Relaxed structures from a DFT study of interstitial H near the interface of amorphous Al2O3 on amorphous InGa3Zn2O8

They can include metastable forms and reference structures, such as a clean host or a free molecule. Learned potentials proposed many of the starting structures, and made any amorphous part.

A periodic cell (Al104Ga60HIn20O316Zn40, net moment 1 μB), relaxed in HSE06:
541
Lattice="11 11 0 -11 11 0 0 0 25.3497" pbc="T T T"
Ga -2.647 3.932 0.227
O -3.132 9.346 0.227
O 7.867 9.369 0.222
Ga -2.633 14.926 0.213
O 0.267 9.896 0.267
O 0.278 20.91 0.289
In 2.517 3.895 0.395
In 2.521 14.911 0.405
O -5.397 7.195 0.721
O 5.632 7.2 0.721
Zn -3.446 11.287 0.679
Zn 7.544 11.311 0.694
Zn -7.406 11.668 0.665
Zn 3.572 11.714 0.671
Ga -1.418 9.071 0.933
Ga -5.459 16.238 0.899
Ga -1.417 20.084 0.928
Ga 3.414 7.331 0.956
Ga 5.532 16.241 0.955
Ga 3.436 18.343 0.992
O -2.065 5.49 1.145
O 3.687 5.469 1.092
O -2.043 16.478 1.124
O 3.678 16.474 1.13
In -0.036 6.185 1.219
O 1.501 7.713 1.16
O -5.2 14.166 1.181
O 5.778 14.19 1.205
In -0.02 17.189 1.236
O 1.51 18.723 1.184
O -2.024 2.861 1.604
O -2.024 13.838 1.584
Zn -0.079 2.883 1.674
O 3.278 10.145 1.726
O 0.342 11.986 1.725
O -8.018 13.302 1.651
O 2.959 13.326 1.68
Zn -0.07 13.876 1.655
O 0.349 1.001 1.757
O -7.716 10.125 1.755
Zn -9.56 9.701 1.898
Zn 1.441 9.709 1.869
O -2.012 10.528 2.143
O 8.994 10.546 2.135
O -4.713 11.31 2.161
O 6.295 11.359 2.184
O 0.747 4.493 2.325
O -1.112 7.789 2.342
O 0.743 15.477 2.343
O -1.119 18.791 2.323
Ga -4.936 13.054 2.575
Ga 6.054 13.098 2.618
O 3.935 7.841 2.696
O -4.987 16.494 2.726
O -5.01 5.518 2.788
Zn -2.692 6.415 2.776
O -7.07 7.828 2.764
Zn -2.685 17.399 2.752
O -3.748 8 3.109
O 7.265 8.006 3.058
Ga -0.696 11.37 3.127
Ga 5.627 7.283 3.19
Ga 10.288 11.386 3.153
Zn -2.317 3.679 3.286
Ga -5.386 7.294 3.316
Zn -2.324 14.629 3.271
Ga 3.862 9.903 3.427
Ga -8.162 12.988 3.424
Ga -7.146 9.871 3.466
In -3.703 10.005 3.479
In 7.31 10.008 3.455
Ga 2.832 13.034 3.463
O 0.4 9.84 3.591
O 0.377 20.839 3.599
O -6.325 13.492 3.82
Zn -6.199 15.515 3.809
O 0.998 6.743 3.898
O -3.706 13.36 3.925
O 7.291 13.447 3.939
O 4.662 13.543 3.865
Zn 4.793 15.575 3.919
O 0.974 17.735 3.878
Ga 1.298 4.836 4.049
Ga -0.25 8.08 3.964
Ga -0.275 19.073 3.95
O -8.139 11.346 4.143
O 2.875 11.369 4.129
Ga 1.275 15.827 4.073
O -0.982 1.852 4.292
O -2.296 5.247 4.311
Zn 2.87 7.138 4.259
O -0.971 12.817 4.277
O -2.288 16.208 4.268
Zn 2.819 18.139 4.323
O -5.573 9.769 4.399
O 5.437 9.812 4.357
O 1.78 2.951 4.526
O 3.152 5.193 4.576
O 1.767 13.962 4.589
O 3.118 16.209 4.675
O 8.646 10.686 4.93
O 5.153 7.241 5.031
O -8.035 8.922 5.039
O 2.997 8.926 4.982
O -2.334 10.632 4.953
O -5.866 7.228 5.145
Zn -9.405 10.329 5.135
Zn 1.631 10.323 5.116
Ga -2.651 12.474 5.214
Ga 8.318 12.529 5.218
Ga -5.458 13.397 5.51
O -5.032 15.204 5.531
Ga 5.481 13.453 5.575
O 5.919 15.257 5.628
O -0.97 19.001 5.612
O -0.87 8.04 5.665
O 0.585 4.702 5.802
O 0.546 15.713 5.814
Zn -0.302 2.946 5.874
Ga 4.678 8.883 5.894
Zn -0.269 13.923 5.853
Ga -6.382 8.852 5.983
O -4.301 12.122 6.141
O 6.667 12.181 6.132
In -3.171 4.992 6.221
Zn 4.907 5.812 6.219
In -3.146 15.946 6.173
In 2.491 3.761 6.423
Zn 4.84 16.868 6.415
O -2.231 2.883 6.498
O -2.211 13.836 6.471
In 2.459 14.894 6.528
Zn -0.179 6.333 6.59
Zn -0.23 17.346 6.591
In -1.841 9.553 6.727
In 9.167 9.578 6.682
O -6.897 13.368 6.68
O 0.561 21.277 6.71
O 0.715 10.303 6.76
O 4.046 13.44 6.753
O -6.416 10.421 7.021
O 4.598 10.461 6.973
O 7.133 9.175 7.182
O -3.842 9.147 7.257
O 0.996 2.475 7.432
O -1.759 5.746 7.448
Ga -4.647 10.781 7.418
Ga 6.374 10.83 7.393
O -1.777 16.678 7.44
O 3.734 5 7.539
O 1.371 7.067 7.55
O 0.97 13.523 7.473
O -4.656 16.999 7.532
O 1.368 18.064 7.451
O -4.644 6.021 7.628
O 4.31 8.063 7.649
Zn 1.562 11.693 7.74
O 3.671 16.097 7.746
O -6.741 8.039 7.804
Zn -9.53 11.579 7.807
Ga 0.854 19.732 7.81
Ga 0.941 8.779 7.859
O 8.833 11.284 8.028
O -2.096 11.259 8.084
Zn 3.071 6.663 8.373
Ga -6.534 12.866 8.403
In -2.941 13.21 8.447
O -0.808 8.916 8.528
Ga 4.467 12.899 8.456
In 8.057 13.264 8.496
O -0.892 19.796 8.462
Ga 3.934 9.77 8.626
In 6.24 7.802 8.66
Ga -7.11 9.762 8.709
O -4.843 12.152 8.709
O 6.143 12.153 8.725
Zn 2.913 17.719 8.684
In -4.754 7.801 8.796
Ga -5.564 15.782 8.779
O -8.955 9.517 8.915
O -7.834 11.71 8.877
O 3.168 11.704 8.884
Ga 5.484 15.825 8.932
O 2.171 9.386 9.034
O -3.884 14.986 8.982
O -3.833 4.033 9.059
Ga 0.412 2.801 9.195
Zn -2.148 5.214 9.238
Zn -2.21 16.157 9.221
Ga 0.371 13.756 9.258
O -1.296 3.304 9.508
O -1.366 14.208 9.519
O 5.534 9.648 9.604
O -5.443 9.688 9.614
O -6.523 14.276 9.578
O 4.507 14.29 9.646
O 0.27 0.898 9.653
O 4.713 6.24 9.728
Ga 9.572 11.01 9.727
O 0.307 11.875 9.714
O 1.643 4.013 9.847
Ga -1.354 10.942 9.789
O -3.084 7.252 9.94
O 1.633 14.958 9.858
O -3.232 18.163 9.901
O -6 6.289 9.973
Ga -1.391 7.943 9.977
Ga -1.539 18.92 9.964
O -0.718 6.304 10.338
O -0.86 17.263 10.293
Zn -9.064 11.027 10.373
Zn 1.961 10.989 10.355
O 8.258 12.164 10.5
Zn -4.68 11.24 10.581
Zn 6.373 11.198 10.604
O -2.755 11.983 10.569
O 2.28 17.903 10.615
Ga 3.095 3.295 10.781
Ga 3.112 14.355 10.836
O 9.489 9.563 10.886
O -1.133 9.506 11.042
In 0.804 16.476 11.127
O 2.393 6.94 11.163
In 0.845 5.442 11.299
O -7.882 9.809 11.273
Ga 4.161 6.312 11.501
O 3.037 9.883 11.467
O -8.575 12.734 11.485
In -1.799 2.707 11.645
O 2.451 12.782 11.573
In -1.894 13.585 11.663
Zn -3.421 17.243 11.68
Zn -3.115 6.367 11.766
Ga 4.513 17.359 11.751
Ga 2.331 19.3 11.908
O 3.531 4.598 12.031
O -0.062 14.522 11.956
O 3.626 15.663 12.034
O 0.023 3.642 12.074
O -5.659 12.047 12.066
O 5.363 12.063 12.069
O -2.861 15.458 12.143
O -2.781 4.511 12.153
O 5.799 6.887 12.2
Ga 2.319 8.456 12.27
O -4.855 6.95 12.403
Zn -7.296 11.155 12.525
Ga 8.513 9.676 12.584
Zn 3.667 11.335 12.567
O -2.557 18.768 12.719
O -0.713 1.209 12.808
Ga 1.086 1.546 12.8
Ga 1.062 12.556 12.849
Ga -1.122 9.166 12.91
O -0.715 12.082 12.862
O -7.373 7.451 12.984
O -2.467 7.902 12.982
O 0.9 19.337 12.991
O 0.667 8.395 13.178
O 0.715 16.59 13.218
O 3.747 7.827 13.338
H -1.807 18.486 13.26
O 0.634 5.695 13.4
Ga 5.662 8.236 13.437
Ga -4.827 12.87 13.441
Ga 6.178 12.957 13.404
O -9.003 11.075 13.487
Ga -4.243 8.262 13.575
O 1.985 11.109 13.602
O -2.979 13.137 13.632
O 8.011 13.151 13.602
O -5.034 14.678 13.718
O 5.998 14.746 13.709
Al 0.043 15.054 13.652
Al -3.156 4.142 13.84
Zn 4.104 4.181 13.798
O 6.448 9.872 13.753
O -4.444 10.054 13.817
Al -3.199 15.088 13.842
Zn 4.097 15.183 13.798
Al 0.138 4.079 13.862
O 1.36 2.808 14.051
O 9.465 10.103 14.148
O 1.262 13.867 14.092
Al 0.791 18.059 14.13
Al 0.638 7.084 14.417
O -1.3 10.06 14.501
Ga 9.398 12.037 14.533
O -1.476 4.012 14.605
Ga -1.567 11.968 14.62
O -1.456 15.083 14.586
O -3.485 5.642 14.817
Al -7.256 7.485 14.811
O -3.546 16.604 14.79
O -0.775 18.246 14.935
O 4.145 5.705 15.114
O -5.235 7.619 15.102
O -7.689 9.264 15.104
Al -9.06 10.426 15.103
O -5.489 12.373 15.141
O 5.472 12.36 15.078
O 4.21 16.709 15.068
Al 3.66 7.535 15.176
O 5.705 7.583 15.196
Al 2.018 10.52 15.245
O 3.371 9.376 15.317
Al 6.412 10.828 15.281
O 2.079 17.765 15.259
O 2.031 6.802 15.396
Al -4.534 10.853 15.356
Al -1.098 19.981 15.438
O 3.291 3.413 15.535
O -0.723 7.319 15.461
O 3.29 14.442 15.514
Al -5.11 5.79 15.633
Al -5.149 16.774 15.671
Al -2.226 17.463 15.689
Al 1.465 2.484 15.823
O -0.48 1.902 15.867
O 0.807 4.274 15.905
Al 2.504 5.088 15.905
Al -2.301 6.55 15.856
O -2.944 11.403 15.938
O 8.001 11.385 15.853
O -0.461 12.937 15.902
Al 1.437 13.539 15.873
Al 2.546 16.138 15.913
Al -1.079 9.049 16.031
O -8.769 11.902 16.037
O 0.509 20.652 15.963
O -2.784 8.29 16.129
O 0.67 9.704 16.102
O 2.297 12.008 16.116
O -2.635 19.214 16.056
Al -6.205 13.698 16.199
Al 4.79 13.704 16.176
O 0.853 15.292 16.156
Al -1.155 3.57 16.389
Al -1.116 14.611 16.403
O -5.308 9.829 16.534
O 5.77 9.791 16.529
O -5.169 15.13 16.536
O 5.848 15.12 16.493
Al 6.703 8.238 16.718
Al -6.973 9.364 16.735
Al -4.473 8.234 16.763
Al 4.113 9.409 16.948
O -2.847 13.903 16.939
O -1.95 16.214 16.92
O -2.852 2.853 16.966
O -1.978 5.169 16.962
O -6.866 7.66 17.046
O 3.994 7.663 17.084
O -4.238 6.382 17.169
O -4.241 17.395 17.176
Al -3.636 4.389 17.382
Al -3.616 15.439 17.37
Al 8.023 12.179 17.453
Al -2.978 12.252 17.495
O 2.606 5.279 17.646
O -8.163 10.161 17.626
O 2.698 16.324 17.648
O -6.667 12.91 17.665
O 4.383 12.954 17.678
O 1.595 2.558 17.766
Al 1.16 9.661 17.828
O 2.903 10.256 17.764
Al 1.049 20.599 17.76
Al -8.306 11.985 17.915
O 1.595 13.564 17.86
Al 2.735 12.081 17.973
O -0.789 9.147 18.122
O -0.608 3.478 18.212
Al 2.83 6.951 18.193
O -0.648 14.491 18.243
Al 2.94 18.002 18.167
O 1.463 18.938 18.182
O 1.417 7.985 18.27
O -4.406 11.638 18.333
O 6.603 11.609 18.341
Al 1.242 15.377 18.269
Al 1.228 4.316 18.371
O -0.66 20.125 18.378
Al -0.019 1.804 18.543
O -4.136 8.538 18.487
O 6.939 8.552 18.458
O 9.421 11.818 18.478
O -1.59 11.866 18.517
O 0.185 5.741 18.62
O -10.053 11.228 18.587
O 0.905 11.231 18.647
Al -0.023 12.848 18.607
O 0.185 16.755 18.62
Al -3.7 6.844 18.938
Al -3.668 17.849 18.942
Al -1.478 5.067 18.959
Al -0.212 7.449 18.977
Al -1.451 16.075 19.003
Al -0.172 18.462 19.015
O -3.432 4.779 19.095
O -1.954 6.874 19.073
O -3.416 15.788 19.092
O -1.937 17.861 19.137
Al -5.826 12.548 19.216
Al 5.218 12.56 19.225
Al -4.567 10.08 19.399
Al 6.462 10.063 19.414
Al -1.474 10.296 19.361
Al 9.541 10.29 19.417
O 4.777 9.368 19.592
O -6.224 9.375 19.658
O -7.557 11.911 19.676
O 3.475 11.977 19.704
O 3.503 6.802 19.79
O 3.534 17.832 19.802
O 1.95 4.247 20.088
O -4.974 6.439 20.102
O 6.017 6.452 20.073
O -4.996 13.928 20.122
O 6.048 13.903 20.148
O 1.946 15.281 20.061
O 0.548 1.919 20.25
O -2.972 10.087 20.22
O 8.034 10.11 20.253
O 0.527 12.915 20.316
Al -9.947 11.171 20.491
Al 1.038 11.166 20.516
Al -4.791 15.713 20.514
Al 6.213 15.697 20.535
Al -6.023 7.847 20.635
Al 4.963 7.844 20.606
O -8.865 9.74 20.611
O 2.169 9.76 20.606
O -5.206 11.483 20.624
O 5.778 11.454 20.632
O -1.159 4.717 20.684
O 0.237 7.506 20.692
Al -7.192 10.447 20.69
Al 3.852 10.487 20.672
O -1.134 15.698 20.717
O 0.276 18.482 20.729
Al 3.001 5.497 20.839
O -0.508 10.339 20.803
Al 3.015 16.507 20.819
O -0.517 21.429 20.858
Al 1.401 14.07 21.239
Al 1.382 3.03 21.262
O 4.44 4.623 21.403
O 4.44 15.596 21.387
Al 0.105 5.832 21.539
Al 1.79 8.158 21.534
Al -4.362 12.838 21.461
Al 6.652 12.805 21.494
O -4.677 8.6 21.598
O 6.31 8.632 21.55
Al 0.148 16.815 21.573
Al 1.8 19.153 21.559
O 1.86 6.262 21.933
O -7.33 8.247 21.891
O 3.666 8.211 21.868
Al -3.315 9.574 21.883
Al 7.684 9.584 21.904
O -3.749 4.88 22.041
O -2.689 13.353 21.963
O 8.325 13.356 21.98
O -3.75 15.894 22.021
O 1.91 17.264 21.961
Al -2.074 15.213 22.149
Al -2.063 4.218 22.153
O -9.897 11.443 22.29
O 1.075 11.386 22.307
O 2.759 13.447 22.255
O -8.231 13.47 22.268
O 0.477 3.985 22.396
O 0.54 15.02 22.41
O -7.009 10.942 22.48
O 3.986 10.933 22.486
Al -0.313 10.172 22.61
Al -0.291 21.215 22.629
O -1.837 9.05 22.723
Al -6.782 14.402 22.662
Al 4.205 14.385 22.657
O -1.829 20.073 22.736
O -1.15 6.028 22.784
O -3.812 11.094 22.846
O 7.18 11.121 22.849
O 5.693 13.448 22.849
O -5.298 13.462 22.838
O -1.124 17.034 22.803
O 0.879 8.82 23.038
Al 2.553 11.826 23.044
Al -8.426 11.842 23.055
O 0.893 19.857 23.058
Al -4.37 5.774 23.444
O -5.935 6.407 23.428
O 5.082 6.424 23.443
Al -2.493 12.361 23.447
Al -4.352 16.788 23.432
Al -6.718 7.93 23.483
Al 4.29 7.943 23.466
Al -5.541 10.806 23.501
Al 5.45 10.833 23.52
Al 8.524 12.387 23.472
Al -1.666 18.488 23.55
Al -1.692 7.472 23.553
O -1.691 3.76 23.947
O -0.998 11.475 23.877
O 10.021 11.499 23.9
O -1.686 14.757 23.926
O -3.361 7.11 24.037
O -3.347 18.131 24.015
Al 0.073 3.972 24.069
O -5.541 9.153 24.141
O 5.47 9.163 24.123
Al 0.078 14.983 24.066
O -6.886 14.495 24.42
O 4.099 14.491 24.418
O -8.04 8.043 24.645
O 2.957 8.045 24.619
O -8.851 11.566 24.704
O 2.141 11.569 24.699
O -4.319 4.592 24.833
Al 1.116 8.394 24.773
Al -5.238 13.578 24.756
Al 5.754 13.601 24.772
O -4.3 15.598 24.812
Al 1.128 19.409 24.791
O -5.839 11.859 24.882
O 5.16 11.875 24.907
O -3.427 12.901 24.856
O 7.571 12.92 24.872
O 0.965 5.158 24.998
O -0.673 7.703 24.991
Al 6.655 8.206 25.048
O 0.964 16.156 25.018
O -0.659 18.72 24.996
O 0.561 2.608 25.081
Al -4.358 8.194 25.059
O 0.543 13.602 25.063
Al 0.444 0.765 25.241
Al 0.427 11.76 25.21
